Relaxed structures: amorphous Ta78Hf17Si5 oxide

A learned potential made each cell by melting and quenching, and DFT then relaxed it at 0 K.

A cell of the glass, with its volume free (Hf5O72SiTa24), relaxed in r2SCAN+rVV10:
102
Lattice="10.876 0 0 0 10.876 0 0 0 10.876" pbc="T T T"
O 4.476 0.039 0.017
O 7.077 6.362 0.048
Ta 5.253 6.912 0.045
O 3.771 8.402 0.046
Ta 7.014 4.325 0.185
O 10.241 1.386 0.39
O 5.477 2.73 0.433
Ta 2.765 0.524 0.613
O 5.114 5.092 0.642
O 1.745 3.649 0.708
O 1.558 9.951 0.871
Ta 1.837 8.043 1.007
O 8.624 8.98 1.044
Hf 3.7 3.698 1.177
O 9.905 3.856 1.194
O 0.201 7.216 1.248
O 6.509 0.206 1.297
Hf 0.525 5.201 1.295
O 2.585 6.08 1.402
Ta 5.406 9.541 1.487
Si 9.89 2.317 1.666
O 3.203 1.829 1.808
O 5.092 7.51 1.927
O 7.198 4.022 2.038
O 8.447 1.827 2.253
O 3.946 10.213 2.491
O 2.422 8.221 2.836
O 0.046 2.08 2.906
Ta 8.535 8.997 2.856
O 3.728 4.339 3.027
O 6.69 9.307 2.952
O 10.873 5.339 3.193
Hf 3.687 6.502 3.179
O 8.512 7.1 3.209
O 9.886 10.358 3.3
Ta 7.525 2.81 3.603
O 1.666 0.083 4.009
Ta -0.001 0.776 4.297
O 5.757 2.737 4.269
O 8.537 4.159 4.33
Ta 9.488 5.853 4.298
Ta 3.158 9.625 4.273
O 5.183 5.674 4.394
O 4.369 8.096 4.46
O 2.321 6.242 4.664
O 8.348 1.409 4.834
O 2.763 2.784 4.939
O 10.308 7.591 4.896
Ta 4.197 3.751 4.963
O 8.411 9.473 5.162
O 1.882 8.788 5.475
O 3.992 10.718 5.517
O 10.856 2.306 5.723
O 0.052 5.227 5.716
Ta 1.128 7.088 5.817
Ta 5.253 6.881 5.922
O 8.482 6.152 6.07
O 6.698 7.969 6.106
O 10.608 10.693 6.096
Ta 8.059 0.208 6.33
O 6.259 0.346 6.509
O 3.863 5.11 6.481
Ta 8.662 8.047 6.473
O 4.706 2.814 6.933
Ta 10.607 3.738 6.894
O 4.033 7.735 6.974
O 8.66 3.739 7.082
O 6.153 5.506 7.131
Ta 4.437 0.6 7.307
O 10.476 7.855 7.27
O 2.475 1.007 7.436
O 1.761 6.742 7.62
Ta 0.917 10.826 7.586
O 8.657 1.314 7.733
O 1.512 3.904 7.714
O 8.335 9.551 7.731
Ta 4.65 4.362 8.059
Ta 7.958 5.207 8.085
O 10.04 5.439 8.1
O 1.693 9.313 8.136
O 7.946 7.193 8.344
O 4.24 9.945 8.287
Hf 3.272 8.15 8.72
O 5.454 1.297 8.852
O 10.583 2.753 8.874
Ta 0.187 6.85 8.887
O 10.633 0.056 9.042
O 6.294 4.223 9.083
O 4.448 6.428 9.23
O 3.431 3.87 9.515
Ta 9.305 1.359 9.566
Ta 1.475 3.447 9.566
O 9.965 7.995 9.848
Hf 8.149 8.756 9.801
O 8.5 4.768 9.877
O 7.902 10.86 9.941
O 0.676 5.181 10.028
O 1.724 7.505 9.979
O 2.057 1.561 10.099
O 7.799 2.439 10.428
Ta 6.265 1.161 10.534
O 6.226 8.707 10.654

A cell of the glass, with its volume free (Hf5O69Si2Ta22), relaxed in r2SCAN+rVV10:
98
Lattice="10.9771 0 0 0 10.9771 0 0 0 10.9771" pbc="T T T"
Si 1.537 3.265 0.396
O 2.086 9.965 0.408
Ta 3.247 5.487 0.602
O 0.087 7.738 0.67
Ta 4.029 1.413 0.779
O 3.18 3.252 0.785
O 6.076 8.195 0.806
Ta 7.626 1.806 0.913
O 9.551 4.843 0.903
O 5.716 2.209 1.04
O 9.45 2.11 1.278
O 2.422 1.087 1.74
O 0.681 3.251 1.743
O 4.767 10.898 1.764
O 4.616 6.116 1.919
O 10.449 10.651 1.928
O 2.127 6.25 1.985
Ta 1.329 10.546 2.163
O 7.447 0.317 2.329
Ta 9.887 3.627 2.415
O 7.387 6.182 2.438
Ta 0.591 7.252 2.429
O 7.816 3.41 2.472
Ta 5.793 7.355 2.569
O 1.643 8.84 2.825
O 10.892 5.428 2.953
O 9.783 8.199 2.95
Ta 8.997 9.855 3
O 7.199 8.986 3.123
O 4.721 8.805 3.264
Ta 5.764 10.401 3.284
O 2.777 2.835 3.715
O 5.553 3.805 3.664
Ta 7.202 4.8 3.685
O 1.428 0.367 3.967
O 10.505 2.451 3.977
O 9.087 4.658 4.126
O 5.05 1.091 4.264
O 5.825 6.373 4.332
O 0.582 7.136 4.616
O 9.409 10.547 4.632
Ta 1.251 2.062 4.723
Ta 4.312 2.969 4.764
O 7.617 1.605 4.91
Ta 10.768 5.542 4.927
O 1.15 4.272 5.307
O 5.961 10.014 5.334
O 3.951 4.717 5.714
O 7.149 4.873 5.789
Ta 6.29 0.85 5.979
Hf 9.318 1.206 5.983
O 2.815 2.329 6.16
O 0.371 1.506 6.319
Ta 5.559 6.265 6.276
O 5.301 2.459 6.449
O 9.087 3.099 6.482
O 9.605 5.669 6.463
O 4.186 7.576 6.709
O 6.717 7.616 6.736
Si 8.462 4.532 6.761
Ta 2.406 4.39 6.98
O 7.783 0.246 7.097
Hf 5.445 9.129 7.444
O 5.066 0.159 7.457
O 2.113 6.111 7.544
O 0.762 3.667 7.712
O 5.466 5.262 7.891
O 9.783 1.021 8.107
Hf 3.908 1.706 8.097
O 9.621 8.832 8.21
O 1.891 0.833 8.293
O 7.937 4.527 8.3
O 3.282 3.606 8.414
Ta 0.316 2.097 8.541
O 3.393 9.477 8.485
Hf 3.133 7.479 8.603
O 6.891 9.477 8.848
Hf 8.697 10.481 8.954
O 5.532 2.52 9.073
O 5.223 7.738 9.082
O 1.308 8.367 9.105
Ta 6.108 4.23 9.408
O 10.087 6.289 9.431
O 10.067 3.303 9.544
Ta 1.87 10.265 9.567
Ta 10.423 8.099 9.76
O 10.939 10.356 9.797
O 3.686 0.764 10.028
Ta 9.092 4.762 10.089
O 7.399 6.13 10.118
Ta 6.843 7.919 10.136
O 1.179 2.092 10.319
O 7.904 0.639 10.481
O 3.154 6.941 10.494
O 8.652 8.725 10.535
O 7.544 3.528 10.64
O 4.874 4.885 10.595
O 1.6 4.761 10.742

A cell of the glass, with its volume free (Hf5O72SiTa24), relaxed in r2SCAN+rVV10:
102
Lattice="10.9569 0 0 0 10.9569 0 0 0 10.9569" pbc="T T T"
O 8.935 0.192 0.195
Ta 5.345 9.375 0.453
O 6.527 1.166 0.822
O 0.252 2.692 0.752
O 7.15 9.45 0.782
O 7.116 6.56 0.892
O 0.61 7.041 0.929
O 8.613 2.517 1.104
O 9.126 5.024 1.142
Hf 4.937 6.065 1.07
Ta 2.433 3.207 1.269
O 4.4 7.971 1.329
O 4.173 2.38 1.501
O 3.407 4.886 1.572
Ta 8.937 9.637 1.573
O 9.008 7.848 1.996
Ta 9.89 3.218 2.182
O 10.685 10.287 2.209
O 4.994 10.426 2.182
Ta 5.561 1.523 2.411
O 0.821 4.27 2.352
O 1.92 1.91 2.632
Ta 0.764 6.145 2.607
Hf 8.229 6.202 2.754
O 6.036 5.97 2.94
O 5.886 3.319 3.143
Ta 0.894 0.446 3.167
O 2.345 10.066 3.206
O 8.125 10.131 3.201
O 10.145 1.717 3.251
O 8.565 4.068 3.495
O 10.159 6.257 3.503
O 7.22 1.387 3.577
O 2.094 6.854 3.611
Ta 4.077 9.809 3.864
O 4.447 0.873 4.002
O 5.393 8.402 3.982
Ta 7.095 3.232 4.606
Ta 5.684 6.658 4.696
O 7.808 6.903 4.729
Ta 8.385 0.224 4.767
O 0.68 0.556 4.958
O 0.951 4.94 5.139
O 4.142 5.758 5.104
O 3.223 8.387 5.255
O 9.684 9.834 5.307
O 6.737 4.9 5.454
O 5.679 2.244 5.598
Hf 2.3 6.413 5.621
O 8.317 2.003 5.71
O 4.281 10.441 5.741
Si 4.401 1.21 5.76
O 2.851 1.652 5.928
O 7.108 10.716 5.99
O 0.579 7.414 6.229
O 0.182 2.479 6.429
O 1.424 9.787 6.428
O 9.386 5.053 6.634
Ta 7.979 6.313 6.642
O 6.108 7.159 6.637
Ta 10.603 8.931 6.702
Ta 1.305 0.86 6.803
Ta 0.2 4.269 6.759
Ta 3.311 9.211 7.01
O 8.941 7.817 7.08
O 2.057 4.995 7.286
O 4.865 1.105 7.442
Hf 6.888 1.356 7.353
O 6.964 3.368 7.515
O 10.523 0.044 7.573
O 3.243 7.343 7.599
O 4.981 9.072 7.91
O 4.683 5.287 8.01
O 2.734 10.776 8.072
O 1.841 2.014 8.365
Ta 5.19 7.225 8.454
O 7.071 5.936 8.605
O 0.076 3.999 8.695
O 10.834 8.848 8.673
O 7.991 0.43 8.836
Ta 5.872 3.968 8.907
Ta 2.8 5.176 9.067
O 3.985 3.384 9.153
Hf 3.751 1.248 9.26
O 1.355 6.561 9.294
O 6.031 1.979 9.431
Ta 10.042 10.68 9.517
O 9.767 1.875 9.565
Ta 0.616 2.505 9.818
O 9.433 6.413 9.773
O 7.875 3.651 9.914
O 3.92 6.401 10.04
O 5.828 8.021 10.03
O 0.66 0.371 10.087
Ta 10.922 7.443 10.13
O 4.453 10.635 10.341
Ta 7.822 1.696 10.45
O 1.896 4.219 10.471
Ta 7.971 5.455 10.598
O 5.936 4.803 10.702
O 2.467 1.89 10.774
O 10.03 9.087 10.826

A cell of the glass, with its volume free (Hf5O69Si2Ta22), relaxed in r2SCAN+rVV10:
98
Lattice="10.8336 0 0 0 10.8336 0 0 0 10.8336" pbc="T T T"
O 9.554 1.21 0.173
O 10.611 5.367 0.167
O 4.086 0.827 0.323
Ta 4.193 2.766 0.291
O 6.054 3.154 0.307
O 6.491 9.429 0.273
Ta 7.667 2.183 0.454
O 8.561 3.856 0.537
Si 0.207 1.271 0.843
O 5.349 6.985 0.84
O 9.176 9.166 0.913
O 0.67 2.786 1.064
O 2.442 9.046 1.087
O 6.856 0.679 1.33
O 3.201 4 1.377
Hf 0.752 4.621 1.769
Ta 7.527 9.556 1.786
O 1.714 6.476 1.949
O 0.114 0.551 2.3
O 4.829 2.261 2.343
O 7.143 7.871 2.504
Ta 5.455 6.891 2.647
O 7.68 2.497 2.656
Ta 1.963 8.114 2.684
O 9.988 4.242 2.946
O 5.491 10.178 2.903
O 5.196 5.038 3.029
O 0.183 8.541 3.133
Ta 6.181 1.142 3.206
O 3.972 7.992 3.218
O 2.366 1.902 3.263
Ta 3.401 3.505 3.294
O 7.943 10.677 3.342
O 1.854 4.435 3.572
O 2.383 10.059 3.691
Ta 1.09 0.603 3.901
Ta 8.864 3.278 4.013
O 9.728 1.643 4.407
O 7.343 4.416 4.497
O 6.254 6.863 4.58
Hf 4.31 9.693 4.563
O 4.698 0.877 4.669
O 10.112 6.513 4.684
O 4.54 3.323 4.88
O 3.854 5.789 4.888
O 1.788 7.69 4.87
O 7 1.584 5.022
Ta 10.634 8.317 5.07
O 10.673 10.279 5.071
Hf 8.603 0.081 5.233
Ta 5.697 4.921 5.153
O 6.293 9.531 5.39
O 8.679 8.796 5.468
O 1.322 1.514 5.557
O 9.515 3.962 5.813
Ta 6.91 7.866 6.142
O 4.232 8.169 6.069
Ta 2.896 6.656 6.184
Ta 5.253 1.778 6.317
O 3.108 10.489 6.285
Ta 9.95 5.654 6.368
O 8.36 6.618 6.639
O 1.191 5.772 6.687
O 6.045 3.522 6.788
O 6.004 6.026 6.763
O 0.001 7.907 6.961
O 8.57 0.802 7.092
Ta 1.925 1.142 7.264
O 3.629 2.249 7.261
O 3.711 5.133 7.349
O 5.462 0.338 7.452
O 1.35 3.023 7.642
Hf 4.234 9.501 7.723
O 2.54 7.784 7.92
O 6.188 8.465 7.878
O 0.297 0.684 8.114
Ta 5.836 4.864 8.363
O 10.145 5.753 8.368
Ta 2.666 3.959 8.522
Ta 0.885 7.01 8.548
O 2.766 10.724 8.691
Ta 9.316 0.979 8.771
O 7.576 4.812 9.012
O 9.875 2.966 9.051
O 9.124 9.976 9.249
O 4.605 3.657 9.287
O 1.848 5.508 9.303
O 5.171 6.282 9.273
O 7.58 1.63 9.492
O 4.284 9.076 9.743
Ta 9.374 4.56 9.815
O 0.008 8.084 9.844
O 8.154 7.561 9.905
Hf 6.12 7.908 9.93
O 2.599 2.73 10.011
Si 9.315 8.661 10.183
Ta 2.951 10.32 10.58
O 1.271 0.381 10.828

A cell of the glass, with its volume free (Hf5O72SiTa24), relaxed in r2SCAN+rVV10:
102
Lattice="11.1294 0 0 0 11.1294 0 0 0 11.1294" pbc="T T T"
O 8.113 0.224 0.105
O 1.234 3.049 0.126
O 11.007 5.32 0.112
O 6.511 3.015 0.257
Ta 2.801 3.964 0.287
O 3.938 5.694 0.416
O 6.672 5.442 0.718
O 5.456 0.683 0.863
Hf 10.445 3.358 0.892
O 3.992 2.617 1.01
O 10.658 1.203 1.173
O 2.041 7.048 1.179
Ta 0.252 7.061 1.331
O 7.84 7.697 1.253
O 2.988 10.663 1.284
O 8.572 2.549 1.592
Ta 9.041 0.569 1.694
Ta 7.293 3.998 1.792
O 9.062 4.837 1.846
Ta 3.986 0.904 2.031
O 2.415 4.492 2.174
O 0.195 8.629 2.326
O 5.282 7.282 2.356
O 9.23 9.986 2.44
Hf 3.573 6.28 2.52
O 0.075 3.244 2.803
O 10.955 6.005 2.93
Ta 6.954 7.799 2.936
O 6.414 9.653 3.101
O 2.711 1.95 3.15
O 8.2 0.927 3.436
O 7.336 5.726 3.372
O 6.59 3.205 3.465
O 4.99 0.629 3.626
O 8.95 7.62 3.649
Ta 1.609 3.338 3.734
O 4.467 4.94 3.791
Ta 9.267 5.684 3.777
Ta 10.332 9.217 3.886
O 2.708 7.165 3.964
Si 5.667 10.458 4.302
O 9.075 3.802 4.405
O 11.034 10.877 4.394
Ta 8.198 2.194 4.742
Ta 5.41 3.924 5.002
O 0.176 8.021 4.996
O 6.666 7.969 4.963
O 1.596 4.818 5.061
O 4.504 9.676 5.123
O 0.895 2.443 5.348
O 6.76 10.839 5.491
Hf 1.652 6.926 5.594
O 9.15 9.439 5.573
O 9.552 5.892 5.773
O 9.355 1.41 5.931
O 6.661 2.314 5.923
O 4.044 3.103 5.91
O 2.119 0.129 5.981
Hf 0.175 0.647 6.144
Ta 7.544 8.975 6.224
O 5.696 4.881 6.565
O 2.634 8.322 6.559
Ta 3.319 10.058 6.612
Hf 0.951 3.931 6.896
O 4.675 0.392 7.025
O 7.822 7.447 7.349
Ta 6.348 0.917 7.376
O 1.283 5.857 7.371
O 0.244 10.177 7.505
O 8.319 4.166 7.601
Ta 9.02 6.013 7.607
O 11.013 2.229 7.714
O 2.524 3.375 7.834
Ta 4.314 3.982 7.845
O 7.071 10.136 7.766
O 10.452 7.323 8.186
O 3.919 5.766 8.303
O 8.253 1.238 8.368
O 5.663 2.574 8.373
O 10.58 4.699 8.408
Ta 9.336 2.779 8.451
O 3.266 9.998 8.532
Ta 0.085 9.085 8.984
O 1.74 7.622 9.23
O 6.118 0.47 9.429
O 9.505 9.779 9.354
Ta 0.456 6.101 9.458
O 8.413 6.155 9.573
Ta 7.727 10.409 9.673
O 5.517 6.845 9.829
O 4.119 3.578 9.881
O 2.11 5.28 9.998
Ta 3.59 6.782 9.978
O 3.565 0.929 10.166
O 9.503 3.002 10.239
O 1.08 10.15 10.229
O 7.047 8.851 10.273
Ta 2.948 10.288 10.398
Ta 5.244 1.968 10.454
Ta 7.156 6.896 10.723
O 10.866 7.673 10.655
O 3.761 8.572 10.692

A cell of the glass, with its volume free (Hf5O69Si2Ta22), relaxed in r2SCAN+rVV10:
98
Lattice="11.0753 0 0 0 11.0753 0 0 0 11.0753" pbc="T T T"
O 5.32 3.148 0.148
Ta 2.547 8.639 0.051
O 6.874 10.495 0.068
O 0.491 0.68 0.174
O 9.418 6.662 0.36
O 4.501 0.759 0.797
O 4.251 8.13 0.772
Ta 5.633 6.841 0.996
O 1.336 7.555 0.978
Hf 2.377 1.118 1.122
O 1.215 3.019 1.12
O 7.066 8.115 1.079
Ta 8.436 9.421 1.097
O 2.395 10.183 1.081
O 6.988 5.333 1.339
O 4.138 5.599 1.669
Hf 10.837 6.706 1.836
Ta 5.278 2.413 1.933
O 8.555 0.035 1.953
O 9.772 8.517 1.979
O 7.512 2.533 2.157
O 9.716 4.605 2.218
O 3.502 2.46 2.349
Ta 7.904 4.563 2.722
Si 8.468 1.374 2.84
Hf 0.295 3.354 2.84
O 1.305 1.063 2.92
O 9.895 2.069 3.01
O 0.879 5.281 3.006
O 5.595 7.046 3.032
O 5.726 0.847 3.08
O 5.625 3.969 3.092
Ta 4.429 5.494 3.5
O 8.023 6.293 3.641
O 0.099 7.462 3.813
O 7.031 9.254 3.807
O 3.75 10.169 3.936
O 3.14 7.025 4.126
O 3.015 4.513 4.341
Ta 5.63 10.486 4.282
O 8.079 0.841 4.357
O 7.747 3.777 4.553
Ta 6.832 7.441 4.607
O 1.026 2.955 4.737
O 9.64 9.763 4.659
Ta 1.14 0.963 4.759
Hf 1.416 5.839 4.925
O 1.376 9.985 4.936
Ta 3.198 8.725 5.097
O 5.77 5.762 5.162
O 5.112 8.5 5.219
Ta 11.056 8.633 5.228
Si 9.111 0.062 5.346
O 10.524 0.826 5.603
O 10.482 5.73 5.648
O 4.785 3.411 5.722
O 2.647 1.32 5.793
O 1.63 7.686 5.912
O 5.741 0.097 5.976
Ta 6.611 3.965 5.986
Ta 2.929 3.27 6.055
O 7.89 7.466 6.144
O 1.943 4.783 6.571
O 8.313 10.828 6.71
O 6.891 2.29 6.793
O 10.227 8.18 6.87
O 3.318 9.399 6.914
O 7.771 5.122 7.017
Ta 9.447 6.413 7.003
O 9.565 3.02 7.066
Ta 6.864 0.599 7.62
O 5.447 7.517 7.731
O 3.37 2.881 7.872
O 5.629 4.308 8.314
O 10.72 5.903 8.374
Ta 4.293 8.827 8.383
O 10.707 0.674 8.521
Hf 6.544 6.105 8.505
O 5.913 10.153 8.522
Ta 9.703 2.395 8.672
O 8.118 1.253 8.91
O 8.43 6.615 8.94
O 5.454 1.513 9.093
O 0.426 3.177 9.187
Ta 4.439 3.296 9.427
O 3.183 7.736 9.382
O 1.218 9.38 9.768
O 8.99 3.861 9.873
O 3.174 4.686 9.912
Ta 9.803 5.551 10.006
O 3.895 10.009 9.97
Ta 10.96 10.616 9.98
O 5.788 6.326 10.275
Ta 5.383 0.051 10.368
O 2.835 2.212 10.436
Ta 1.589 3.786 10.459
O 9.398 9.709 10.551
O 0.398 5.235 11.046
